Relaxed structures: Ti3Au on amorphous SiO2

The learned potential PET-MAD made the oxide and the electrode by melting and quenching. DFT then relaxed the atoms toward forces of 0.1 eV/Å.

A periodic stack of oxide and electrode (Au17O68Si34Ti52), relaxed in r2SCAN:
171
Lattice="10.5 0 0 0 10.5 0 0 0 24.2443" pbc="T T T"
Si 3.404 6.188 0.158
Si 6.067 5.115 0.251
O 8.798 3.014 0.703
O 2.567 4.878 0.671
O 2.775 7.533 0.742
O 4.881 6.045 0.784
Si 10.357 7.248 0.816
O 4.975 9.816 0.833
O 7.558 10.209 0.827
O 0.147 5.658 0.903
Si 3.667 0.319 0.958
O 8.748 7.431 0.975
O 7.293 5.194 1.297
O 0.723 3.083 1.504
Si 1.219 4.643 1.559
O 2.448 9.991 1.607
O 3.864 1.619 1.929
Si 9.741 2.534 1.962
Si 7.938 6.476 2.005
O 0.644 8.09 1.969
Si 2.236 8.435 1.958
O 9.539 0.899 2.109
Si 8.053 0.224 2.295
O 7.171 1.452 2.843
O 5.616 3.478 2.806
O 6.769 7.281 2.756
Si 4.269 2.6 3.138
O 1.337 5.037 3.133
O 9.044 6.088 3.111
O 3.083 8.094 3.289
O 9.383 3.226 3.377
O 7.812 9.556 3.404
Si 6.504 2.531 3.814
O 3.202 3.545 3.799
Si 6.977 8.287 4
O 5.091 1.837 4.424
Si 1.91 4.267 4.454
Si 9.362 6.502 4.624
O 5.462 8.443 4.571
Si 3.812 8.679 4.623
O 0.336 7.15 4.802
O 3.53 10.234 4.84
O 7.395 3.215 4.937
Si 9.087 3.299 5.031
O 1.083 3.084 5.131
O 8.102 7.565 5.06
O 9.235 5.07 5.418
O 2.14 5.411 5.616
O 3.006 7.828 5.809
Si 1.529 6.948 5.974
Ti 4.172 0.877 6.188
Au 8.517 0.507 6.425
Ti 0.34 2.437 6.774
Au 5.857 9.627 7.179
Ti 8.315 8.197 7.252
Ti 9.476 4.684 7.469
Au 2.306 0.393 7.947
Au 7.003 5.695 7.962
Au 0.475 7.504 7.998
Ti 3.235 8.288 8.014
Ti 1.869 4.818 8.106
Ti 10.363 10.212 8.152
Au 3.646 2.829 8.266
Ti 6.307 2.794 8.28
Au 8.905 2.3 8.7
Ti 7.57 10.497 8.925
Ti 4.558 5.306 9.303
Ti 4.701 0.043 9.399
Ti 6.537 7.893 9.37
Ti 9.301 6.297 9.767
Ti 9.139 8.712 9.929
Ti 10.39 3.833 10.064
Ti 2.111 6.679 10.213
Ti 2.048 1.726 10.328
Ti 7.204 4.46 10.256
Ti 1.708 9.287 10.327
Ti 5.002 2.61 10.702
Au 4.365 8.015 10.812
Ti 9.986 0.633 10.898
Ti 2.59 4.236 10.991
Ti 7.659 1.941 11.234
Ti 6.886 9.828 11.37
Ti 7.535 7.014 11.939
Au 3.982 0.009 12.007
Ti 4.702 5.599 12.133
Au 0.347 5.652 12.129
Ti 10.306 8.309 12.247
Ti 0.708 2.775 12.562
Ti 8.645 4.319 12.556
Ti 1.344 0.219 12.804
Au 6.179 3.543 12.938
Ti 2.371 7.784 13.022
Ti 3.36 2.523 13.111
Ti 5.619 8.609 13.523
Ti 6 0.892 13.601
Ti 8.212 9.439 13.706
Ti 9.206 1.57 13.838
Ti 2.208 4.926 13.86
Ti 7.016 5.903 14.399
Ti 9.86 6.783 14.475
Au 4.369 6.652 14.657
Ti 0.747 9.305 14.822
Ti 9.893 4.217 14.911
Ti 3.567 9.601 14.962
Ti 1.385 1.644 15.182
Ti 7.278 3.078 15.306
Ti 4.69 4.188 15.261
Au 4.208 1.621 15.748
Ti 2.188 7.191 15.849
Au 7.901 8.005 16.047
Au 9.322 0.165 16.122
Ti 6.356 10.275 16.13
Au 2.053 3.983 16.282
Ti 9.422 2.86 16.874
Ti 5.331 7.714 16.923
Ti 7.761 5.358 16.979
Au 0.039 8.185 17.096
Ti 2.516 9.779 17.094
Ti 0.152 5.514 17.318
O 6.792 0.31 18.234
O 6.257 6.332 18.321
O 8.982 1.754 18.752
Si 6.03 9.313 18.819
O 1.339 1.738 19.003
Si 7.441 1.354 19.302
O 4.017 2.325 19.273
O 6.62 2.73 19.412
O 0.784 5.57 19.388
Si 10.344 1.849 19.671
O 4.978 4.715 19.927
Si 5.966 6.014 19.897
Si 2.621 2.039 20.009
O 7.231 8.745 19.965
Si 5.192 3.136 20.059
O 5.258 10.024 20.207
O 10.187 3.313 20.387
O 2.599 7.236 20.453
Si 0.899 4.354 20.591
O 7.362 5.545 20.644
Si 1.093 6.735 20.592
O 10.291 0.639 20.689
O 2.223 3.456 20.73
O 7.503 0.687 20.789
O 5.144 7.141 20.807
O 0.109 7.95 20.939
O 2.79 0.84 21.059
Si 6.638 9.797 21.085
O 5.082 2.71 21.63
Si 3.749 7.472 21.585
O 0.928 5.523 21.718
Si 7.925 5.685 22.165
O 3.463 8.983 22.172
Si 10.236 0.427 22.28
O 8.538 7.157 22.288
Si 9.773 8.149 22.339
Si 2.72 10.422 22.387
O 9.229 9.674 22.503
O 7.462 2.756 22.615
O 9.044 4.598 22.723
O 6.455 9.462 22.679
O 1.145 10.304 22.742
O 3.537 6.402 22.796
O 9.901 1.872 22.936
Si 5.917 2.608 23
O 6.612 5.681 23.089
Si 8.86 3.077 23.329
O 0.237 7.782 23.584
O 3.289 0.72 23.677
O 5.822 1.203 23.72
O 5.472 3.66 24.14
Si 6.246 10.22 24.119

A periodic stack of oxide and electrode (Au17O68Si34Ti52), relaxed in r2SCAN:
171
Lattice="10.5 0 0 0 10.5 0 0 0 26.4631" pbc="T T T"
O 6.918 7.503 0.212
O 5.563 5.196 0.362
Si 3.462 8.236 0.533
Si 5.371 3.65 0.795
O 6.85 3.039 1.019
O 9.497 3.728 1.01
Si 0.34 4.65 1.047
O 7.259 10.022 1.014
Si 5.958 6.579 1.114
O 1.692 3.799 1.342
O 4.588 7.412 1.367
O 2.804 9.331 1.513
Si 8.261 3.054 1.817
O 2.677 1.466 2.015
O 4.325 3.577 2.041
O 8.655 1.519 2.122
O 0.122 5.752 2.216
Si 7.966 0.073 2.35
Si 2.793 3.058 2.269
O 6.794 6.188 2.455
Si 2.551 10.467 2.62
O 9.095 9.494 2.762
O 7.956 3.872 3.184
O 1.069 10.245 3.2
O 6.872 0.228 3.532
Si 7.503 5.352 3.655
Si 10.437 6.249 3.743
O 2.495 3.431 3.814
Si 10.361 9.348 3.753
O 3.622 10.344 3.827
O 0.298 7.813 3.856
O 8.873 6.06 4.178
O 4.896 7.46 4.515
O 1.041 5.492 4.664
O 6.345 5.203 4.804
O 0.095 1.939 4.881
Si 2.243 4.479 5.014
Si 6.705 0.312 5.141
O 9.926 9.898 5.225
Si 5.051 6.026 5.299
Si 3.825 0.254 5.379
O 3.663 5.209 5.373
O 5.271 1.025 5.478
Si 9.624 0.902 5.736
O 8.016 1.101 5.736
O 6.58 9.269 5.696
O 2.525 1.066 5.872
Si 5.248 8.365 5.856
Si 1.244 2.031 6.094
O 3.999 9.342 6.209
O 1.766 3.551 6.271
O 5.432 6.915 6.718
O 0.069 1.294 7.091
Au 7.142 3.658 8.531
Ti 5.912 6.194 8.671
Au 7.814 0.184 8.869
Au 8.658 6.437 8.863
Ti 3.889 4.005 9.025
Ti 2.088 8.951 8.96
Au 2.823 1.216 9.1
Ti 10.484 1.236 9.237
Ti 10.226 8.603 9.513
Ti 5.536 1.554 9.634
Au 3.677 6.949 9.641
Ti 1.036 6.135 9.719
Au 1.414 3.491 9.992
Ti 9.272 4.266 10.207
Ti 6.851 8.591 10.158
Ti 4.016 9.682 10.413
Ti 5.806 3.995 10.731
Ti 7.975 2.002 10.901
Ti 9.036 10.09 11.238
Ti 1.307 10.439 11.236
Au 6.803 6.248 11.394
Ti 3.396 2.191 11.549
Ti 9.368 6.973 11.534
Ti 3.362 5.093 11.625
Ti 1.694 7.873 11.657
Ti 0.008 2.209 11.902
Ti 4.736 7.747 12.148
Ti 5.999 10.352 12.219
Ti 0.656 5.016 12.319
Ti 5.915 2.371 12.719
Ti 8.247 4.01 12.701
Ti 7.626 8.69 13.066
Ti 3.415 10.127 13.128
Ti 8.44 1.196 13.513
Ti 10.237 9.448 13.495
Ti 5.236 4.874 13.702
Ti 2.592 3.58 13.991
Ti 3.06 6.358 13.982
Au 7.521 6.269 14.078
Au 10.374 6.874 14.132
Ti 1.412 0.952 14.384
Au 10.294 3.236 14.487
Ti 5.188 8.283 14.814
Ti 4.349 1.803 14.863
Ti 1.913 8.513 15.005
Ti 6.56 0.081 15.194
Ti 6.98 3.395 15.313
Ti 8.425 8.453 15.712
Ti 1.366 5.349 15.822
Ti 9.046 5.181 15.938
Ti 3.786 10.209 16.05
Ti 6.128 6.116 16.232
Au 10.47 10.179 16.249
Ti 4.389 3.983 16.375
Ti 9.068 1.96 16.492
Ti 1.856 2.38 16.503
Ti 3.362 7.23 16.885
Ti 6.248 1.668 17.327
Ti 0.264 7.454 17.379
Ti 5.721 8.756 17.449
Au 8.027 10.182 17.734
Au 10.376 3.879 17.806
Ti 1.992 9.721 17.831
Ti 7.488 4.037 17.903
Au 7.852 6.994 17.911
Au 3.783 1.565 18.041
Au 2.618 4.664 18.164
Au 5.24 5.766 18.62
O 10.028 6.751 19.035
Ti 5.4 3.21 19.439
Si 0.796 8.736 19.838
O 0.946 2.215 20.192
O 1.873 10.1 20.156
O 9.836 9.347 20.385
Si 10.335 6.373 20.56
O 0.487 4.892 20.652
Si 1.57 0.944 21.025
O 9.127 3.045 21.035
O 0.928 7.509 20.993
Si 0.204 3.373 21.07
O 6.523 2.782 21.309
O 8.965 6.371 21.449
O 8.264 0.511 21.542
Si 8.033 2.072 21.681
O 3.72 6.897 21.811
Si 9.594 10.088 21.783
O 2.785 1.646 21.878
O 0.403 0.503 22.092
O 6.528 7.364 22.086
O 3.247 4.308 22.308
Si 7.783 6.421 22.533
O 0.829 3.26 22.587
Si 5.024 7.432 22.679
Si 2.41 2.975 22.77
O 7.102 4.978 22.795
Si 6.61 3.478 22.883
Si 3.372 5.778 22.99
O 9.369 9.16 23.072
O 4.746 8.932 23.204
O 7.842 2.484 23.266
O 5.306 3.221 23.733
O 4.745 6.24 23.817
O 8.413 6.929 23.942
O 2.138 5.914 24.021
O 2.828 2.66 24.3
Si 9.41 8.157 24.327
O 4.625 0.747 24.417
Si 4.983 9.698 24.6
Si 4.359 2.297 24.669
O 0.394 7.652 24.675
O 6.527 9.548 25.015
Si 1.372 6.541 25.306
O 8.904 8.882 25.687
O 4.087 9.047 25.759
O 0.531 5.391 26.085
O 4.647 2.724 26.171
Si 7.399 8.984 26.245
O 2.373 7.2 26.398

A periodic stack of oxide and electrode (Au17O68Si34Ti52), relaxed in r2SCAN:
171
Lattice="10.5 0 0 0 10.5 0 0 0 27.03" pbc="T T T"
O 4.864 1.642 0.225
Si 9.464 7.912 0.938
O 8.078 8.735 1.081
O 9.506 6.295 1.193
Si 6.553 9.222 1.167
O 2.871 0.391 1.347
Si 5.461 1.578 1.715
O 6.327 0.215 1.871
O 5.767 8.048 1.94
O 10.428 8.464 2.102
O 6.003 3.052 2.225
O 10.124 4.059 2.542
Si 10.269 5.667 2.485
O 1.377 5.965 2.514
O 3.7 4.619 2.723
O 4.13 1.835 2.783
O 1.038 0.054 2.929
Si 2.414 0.929 2.91
O 1.684 2.411 2.974
O 3.623 7.233 3.136
Si 4.665 3.404 3.151
Si 2.774 5.859 3.32
Si 5.17 7.634 3.357
Si 0.001 9.457 3.376
Si 0.323 3.033 3.603
O 8.997 10.093 3.622
O 9.498 6.37 3.74
O 9.688 2.012 4.087
O 5.889 6.353 4.082
O 5.507 8.903 4.316
O 2.955 0.436 4.448
Si 8.848 0.799 4.707
O 4.952 3.484 4.699
O 0.475 8.834 4.815
O 0.75 3.837 4.922
O 2.498 5.691 4.905
O 7.399 1.289 5.176
Si 9.178 6.517 5.298
Si 6.331 6.132 5.632
O 7.862 5.63 5.655
Si 3.561 0.289 5.929
Si 1.381 4.971 5.908
O 8.857 8.014 5.892
Si 5.581 8.938 5.936
O 9.555 0.166 6.075
O 4.95 1.145 6.077
O 0.018 6.02 6.073
Si 5.044 3.657 6.294
Si 10.261 9.052 6.338
O 4.039 9.252 6.339
O 6.185 7.527 6.448
O 5.321 5.243 6.497
Si 6.557 1.172 6.646
O 6.675 9.884 6.658
O 6.423 2.977 6.834
O 3.731 3.29 7.138
O 2.687 0.771 7.21
Ti 8.023 8.344 7.917
Ti 9.049 0.458 8.1
Ti 0.416 6.243 8.082
Ti 2.17 4.025 8.196
Ti 1.186 1.096 8.394
Ti 4.064 1.834 8.601
Ti 3.02 6.82 8.629
Ti 7.293 2.817 8.73
Ti 0.018 8.881 8.899
Ti 10.058 3.508 9.332
Ti 6.432 0.352 9.383
Au 6.147 8.078 9.71
Ti 6.264 5.442 9.796
Ti 3.156 9.495 9.842
Ti 9.024 6.525 10.027
Au 3.79 4.563 10.218
Ti 2.017 2.471 10.466
Ti 1.141 5.221 10.453
Ti 8.716 1.528 10.632
Ti 1.293 7.655 10.822
Ti 8.455 9.312 10.82
Ti 0.751 0.109 10.938
Ti 5.649 2.796 10.897
Ti 4.108 7.154 11.084
Ti 3.975 0.917 11.436
Ti 7.983 4.284 11.52
Ti 5.511 9.371 11.979
Ti 7.291 7.001 12.101
Au 10.474 3.127 12.163
Au 6.854 1.033 12.504
Au 5.298 5.106 12.54
Ti 9.955 5.872 12.73
Ti 2.768 9.067 12.701
Ti 3.263 3.249 12.849
Ti 2.524 6.018 12.795
Ti 10.332 8.755 12.841
Ti 9.406 0.833 13.349
Au 1.71 1.052 13.311
Ti 7.591 9.054 13.758
Ti 4.965 7.622 13.991
Ti 4.635 0.246 14.229
Ti 5.673 2.885 14.164
Au 1.206 4.297 14.432
Ti 8.748 3.803 14.528
Ti 6.95 5.694 14.588
Ti 1.575 7.248 14.82
Au 9.296 7.209 14.921
Ti 4.024 5.001 15.091
Ti 7.454 1.402 15.313
Ti 1.182 9.903 15.335
Ti 2.992 2.256 15.449
Ti 10.395 1.947 15.625
Au 3.568 8.886 15.844
Ti 9.121 9.864 15.801
Au 6.348 9.361 16.189
Ti 5.113 1.206 16.707
Ti 6.412 3.808 16.662
Ti 0.297 4.999 16.706
Au 5.635 6.676 16.715
Au 8.339 5.852 17.122
Au 2.61 6.341 17.187
Ti 0.282 7.984 17.22
Au 2.498 0.433 17.386
Au 8.827 3.089 17.394
Au 3.816 3.728 17.492
Ti 7.759 0.725 17.912
Au 1.142 2.803 17.908
Ti 10.28 0.092 18.018
Ti 7.972 8.374 17.989
O 8.194 9.914 19.43
Si 0.578 8.926 19.846
O 0.51 0.19 20.087
O 7.278 7.737 20.287
O 2.021 8.649 20.559
Si 8.3 8.986 20.78
O 4.689 8.194 20.926
O 9.842 8.501 20.925
O 5.524 5.666 21.018
O 2.985 6.262 21.036
Si 5.987 7.227 21.186
O 1.239 2.489 21.343
Si 3.135 7.849 21.355
Si 0.724 0.959 21.503
O 3.493 3.817 21.666
Si 4.096 5.308 21.744
O 7.713 9.54 22.185
Si 2.076 3.434 22.377
O 9.909 0.803 22.503
O 1.67 0.154 22.599
O 6.445 7.39 22.736
O 1.211 4.752 22.849
O 2.972 8.009 22.974
O 4.237 5.752 23.315
Si 7.073 8.705 23.442
Si 0.399 0.127 23.664
O 2.419 2.646 23.753
Si 3.449 6.94 24.112
O 0.099 9.133 24.164
O 5.904 9.557 24.185
Si 0.941 5.33 24.368
O 10.211 6.412 24.421
O 8.207 8.198 24.479
O 0.523 1.207 24.875
O 2.218 6.207 24.867
Si 9.762 7.929 24.869
Si 1.513 2.493 25.095
O 4.308 7.754 25.218
O 0.781 3.96 25.282
Si 4.936 9.234 25.469
O 3.729 10.287 25.813
O 2.439 2.086 26.351
O 9.98 8.121 26.455
O 5.937 9.271 26.724
Si 3.416 0.937 26.943
